Relaxed structures from a DFT study of the aqueous cleavage of the Si-H bond of SiH(SiH3)2-H (a cluster model of silicon) by HF2⁻; 4 further explicit waters

They can include metastable forms and fragments. Learned potentials proposed many of the starting structures.

The reactants' complex (2 F, 17 H, 4 O and 3 Si atoms, charge -1, singlet), relaxed in B3LYP-D4 in a continuum of water:
26
pbc="F F F"
Si -1.843 2.199 -0.157
Si 0.467 1.808 -0.297
Si 1.105 1.578 -2.544
H 1.193 2.965 0.296
F 1.272 -2.294 1.605
F 1.818 -0.635 3.113
O -1.203 -1.66 -1.482
O 1.492 -1.972 -1.024
O -1.374 -1.718 1.319
O -0.833 0.334 3.171
H -2.202 3.352 -1.026
H -2.271 2.511 1.231
H -2.599 1.01 -0.631
H 0.838 0.591 0.465
H 2.538 1.201 -2.67
H 0.894 2.864 -3.261
H 0.283 0.535 -3.211
H 1.59 -1.399 2.417
H -0.22 -1.748 -1.419
H -1.353 -0.843 -1.981
H 1.475 -2.107 -0.043
H 1.854 -2.794 -1.387
H -0.441 -2.007 1.439
H -1.451 -1.595 0.347
H 0.116 0.115 3.249
H -1.146 -0.292 2.481

The products' complex (2 F, 17 H, 4 O and 3 Si atoms, charge -1, singlet), relaxed in B3LYP-D4 in a continuum of water:
26
pbc="F F F"
Si 2.827 0.904 1.201
Si 0.694 1.784 0.767
Si -0.357 1.324 -1.283
H 2.963 1.484 -2.193
F 0.093 -0.029 1.254
F 1.206 3.398 0.374
O -1.428 -2.575 -1.761
O -3.627 -1.672 -0.26
O -2.454 -0.384 1.951
O 0.569 -2.382 0.109
H 2.919 0.39 2.598
H 3.934 1.887 1.023
H 3.115 -0.248 0.302
H -0.145 2.226 1.91
H -0.264 2.444 -2.263
H 0.245 0.125 -1.929
H -1.805 1.029 -1.091
H 2.938 2.222 -2.008
H -3.22 -1.216 0.51
H -0.691 -2.516 -1.103
H -1.196 -1.928 -2.444
H -2.864 -1.97 -0.804
H -2.834 0.501 2.061
H -1.51 -0.224 1.712
H 0.471 -3.053 0.801
H 0.421 -1.519 0.565

An intermediate (2 F, 17 H, 4 O and 3 Si atoms, charge -1, singlet), relaxed in B3LYP-D4 in a continuum of water:
26
pbc="F F F"
Si -0.5 2.543 2.074
Si -0.294 2.692 -0.256
Si -1.118 0.946 -1.585
H -1.689 3.4 -0.327
F 2.267 -1.894 -3.161
F 1.464 1.833 -0.183
O -1.048 -3.085 -0.643
O 1.619 -2.562 -0.926
O 1.58 -0.518 0.869
O -0.95 -1.395 1.506
H -0.752 3.89 2.669
H 0.641 1.952 2.829
H -1.701 1.717 2.403
H 0.437 3.833 -0.878
H -1.531 1.474 -2.921
H -0.21 -0.204 -1.848
H -2.357 0.39 -0.966
H 1.688 -1.807 -0.287
H -1.245 -3.976 -0.317
H -1.129 -2.495 0.149
H 1.983 -2.161 -2.223
H 0.664 -2.827 -0.889
H 1.574 0.402 0.477
H 2.222 -0.497 1.595
H -1.558 -0.641 1.507
H -0.056 -1.011 1.334
